Relaxed structures from a DFT study of a single Mo adatom on Hf(0001)

They can include metastable forms and reference structures, such as a clean host or a free molecule. Learned potentials proposed many of the starting structures, and made any amorphous part.

A clean slab (Hf64, net moment 0.9 μB), relaxed in r2SCAN+rVV10 with the first 32 atoms held:
64
Lattice="12.7444 0 0 6.3722 11.037 0 0 0 23" pbc="T T F"
Hf 0 0 2
Hf 3.186 0 2
Hf 6.372 0 2
Hf 9.559 0 2
Hf 1.593 2.759 2
Hf 4.779 2.759 2
Hf 7.965 2.759 2
Hf 11.151 2.759 2
Hf 3.186 5.519 2
Hf 6.372 5.519 2
Hf 9.559 5.519 2
Hf 12.745 5.519 2
Hf 4.779 8.278 2
Hf 7.965 8.278 2
Hf 11.152 8.278 2
Hf 14.338 8.278 2
Hf 3.186 1.839 4.513
Hf 6.372 1.839 4.513
Hf 9.559 1.839 4.513
Hf 12.745 1.839 4.513
Hf 4.779 4.599 4.513
Hf 7.965 4.599 4.513
Hf 11.151 4.599 4.513
Hf 14.338 4.599 4.513
Hf 6.372 7.358 4.513
Hf 9.559 7.358 4.513
Hf 12.745 7.358 4.513
Hf 15.931 7.358 4.513
Hf 7.965 10.117 4.513
Hf 11.152 10.117 4.513
Hf 14.338 10.117 4.513
Hf 17.524 10.117 4.513
Hf 0 0 7.145
Hf 3.186 0 7.145
Hf 6.372 0 7.145
Hf 9.559 0 7.145
Hf 1.593 2.759 7.145
Hf 4.779 2.759 7.145
Hf 7.965 2.759 7.145
Hf 11.151 2.759 7.145
Hf 3.186 5.519 7.145
Hf 6.372 5.519 7.145
Hf 9.559 5.519 7.145
Hf 12.745 5.519 7.145
Hf 4.779 8.278 7.145
Hf 7.965 8.278 7.145
Hf 11.152 8.278 7.145
Hf 14.338 8.278 7.145
Hf 3.186 1.839 9.521
Hf 6.372 1.839 9.521
Hf 9.559 1.839 9.521
Hf 12.745 1.839 9.521
Hf 4.779 4.599 9.521
Hf 7.965 4.599 9.521
Hf 11.151 4.599 9.521
Hf 14.338 4.599 9.521
Hf 6.372 7.358 9.521
Hf 9.559 7.358 9.521
Hf 12.745 7.358 9.521
Hf 15.931 7.358 9.521
Hf 7.965 10.117 9.521
Hf 11.152 10.117 9.521
Hf 14.338 10.117 9.521
Hf 17.524 10.117 9.521

A clean slab (Hf64), relaxed in PBEsol with the first 32 atoms held:
64
Lattice="12.6384 0 0 6.3192 10.9451 0 0 0 22.8086" pbc="T T F"
Hf 0 0 1.983
Hf 3.16 0 1.983
Hf 6.319 0 1.983
Hf 9.479 0 1.983
Hf 1.58 2.736 1.983
Hf 4.74 2.736 1.983
Hf 7.899 2.736 1.983
Hf 11.059 2.736 1.983
Hf 3.16 5.473 1.983
Hf 6.319 5.473 1.983
Hf 9.479 5.473 1.983
Hf 12.639 5.473 1.983
Hf 4.74 8.209 1.983
Hf 7.899 8.209 1.983
Hf 11.059 8.209 1.983
Hf 14.218 8.209 1.983
Hf 3.16 1.824 4.475
Hf 6.319 1.824 4.475
Hf 9.479 1.824 4.475
Hf 12.639 1.824 4.475
Hf 4.74 4.561 4.475
Hf 7.899 4.561 4.475
Hf 11.059 4.561 4.475
Hf 14.218 4.561 4.475
Hf 6.319 7.297 4.475
Hf 9.479 7.297 4.475
Hf 12.639 7.297 4.475
Hf 15.798 7.297 4.475
Hf 7.899 10.033 4.475
Hf 11.059 10.033 4.475
Hf 14.218 10.033 4.475
Hf 17.378 10.033 4.475
Hf 0 0 7.074
Hf 3.16 0 7.074
Hf 6.319 0 7.074
Hf 9.479 0 7.074
Hf 1.58 2.736 7.074
Hf 4.74 2.736 7.074
Hf 7.899 2.736 7.074
Hf 11.059 2.736 7.074
Hf 3.16 5.473 7.074
Hf 6.319 5.473 7.074
Hf 9.479 5.473 7.074
Hf 12.639 5.473 7.074
Hf 4.74 8.209 7.074
Hf 7.899 8.209 7.074
Hf 11.059 8.209 7.074
Hf 14.218 8.209 7.074
Hf 3.16 1.824 9.418
Hf 6.319 1.824 9.418
Hf 9.479 1.824 9.418
Hf 12.639 1.824 9.418
Hf 4.74 4.561 9.418
Hf 7.899 4.561 9.418
Hf 11.059 4.561 9.418
Hf 14.218 4.561 9.418
Hf 6.319 7.297 9.418
Hf 9.479 7.297 9.418
Hf 12.639 7.297 9.418
Hf 15.798 7.297 9.418
Hf 7.899 10.033 9.418
Hf 11.059 10.033 9.418
Hf 14.218 10.033 9.418
Hf 17.378 10.033 9.418

A clean slab (Hf64, net moment 14.7 μB), relaxed in RPBE with the first 32 atoms held:
64
Lattice="12.9352 0 0 6.4676 11.2022 0 0 0 23.3443" pbc="T T F"
Hf 0 0 2.03
Hf 3.234 0 2.03
Hf 6.468 0 2.03
Hf 9.702 0 2.03
Hf 1.617 2.801 2.03
Hf 4.851 2.801 2.03
Hf 8.085 2.801 2.03
Hf 11.318 2.801 2.03
Hf 3.234 5.601 2.03
Hf 6.468 5.601 2.03
Hf 9.702 5.601 2.03
Hf 12.935 5.601 2.03
Hf 4.851 8.402 2.03
Hf 8.085 8.402 2.03
Hf 11.319 8.402 2.03
Hf 14.552 8.402 2.03
Hf 3.234 1.867 4.58
Hf 6.468 1.867 4.58
Hf 9.702 1.867 4.58
Hf 12.935 1.867 4.58
Hf 4.851 4.668 4.58
Hf 8.085 4.668 4.58
Hf 11.318 4.668 4.58
Hf 14.552 4.668 4.58
Hf 6.468 7.468 4.58
Hf 9.702 7.468 4.58
Hf 12.935 7.468 4.58
Hf 16.169 7.468 4.58
Hf 8.085 10.269 4.58
Hf 11.319 10.269 4.58
Hf 14.552 10.269 4.58
Hf 17.786 10.269 4.58
Hf 0 0 7.249
Hf 3.234 0 7.249
Hf 6.468 0 7.249
Hf 9.702 0 7.249
Hf 1.617 2.801 7.249
Hf 4.851 2.801 7.249
Hf 8.085 2.801 7.249
Hf 11.318 2.801 7.249
Hf 3.234 5.601 7.249
Hf 6.468 5.601 7.249
Hf 9.702 5.601 7.249
Hf 12.935 5.601 7.249
Hf 4.851 8.402 7.249
Hf 8.085 8.402 7.249
Hf 11.319 8.402 7.249
Hf 14.552 8.402 7.249
Hf 3.234 1.867 9.641
Hf 6.468 1.867 9.641
Hf 9.702 1.867 9.641
Hf 12.935 1.867 9.641
Hf 4.851 4.668 9.641
Hf 8.085 4.668 9.641
Hf 11.318 4.668 9.641
Hf 14.552 4.668 9.641
Hf 6.468 7.468 9.641
Hf 9.702 7.468 9.641
Hf 12.935 7.468 9.641
Hf 16.169 7.468 9.641
Hf 8.085 10.269 9.641
Hf 11.319 10.269 9.641
Hf 14.552 10.269 9.641
Hf 17.786 10.269 9.641
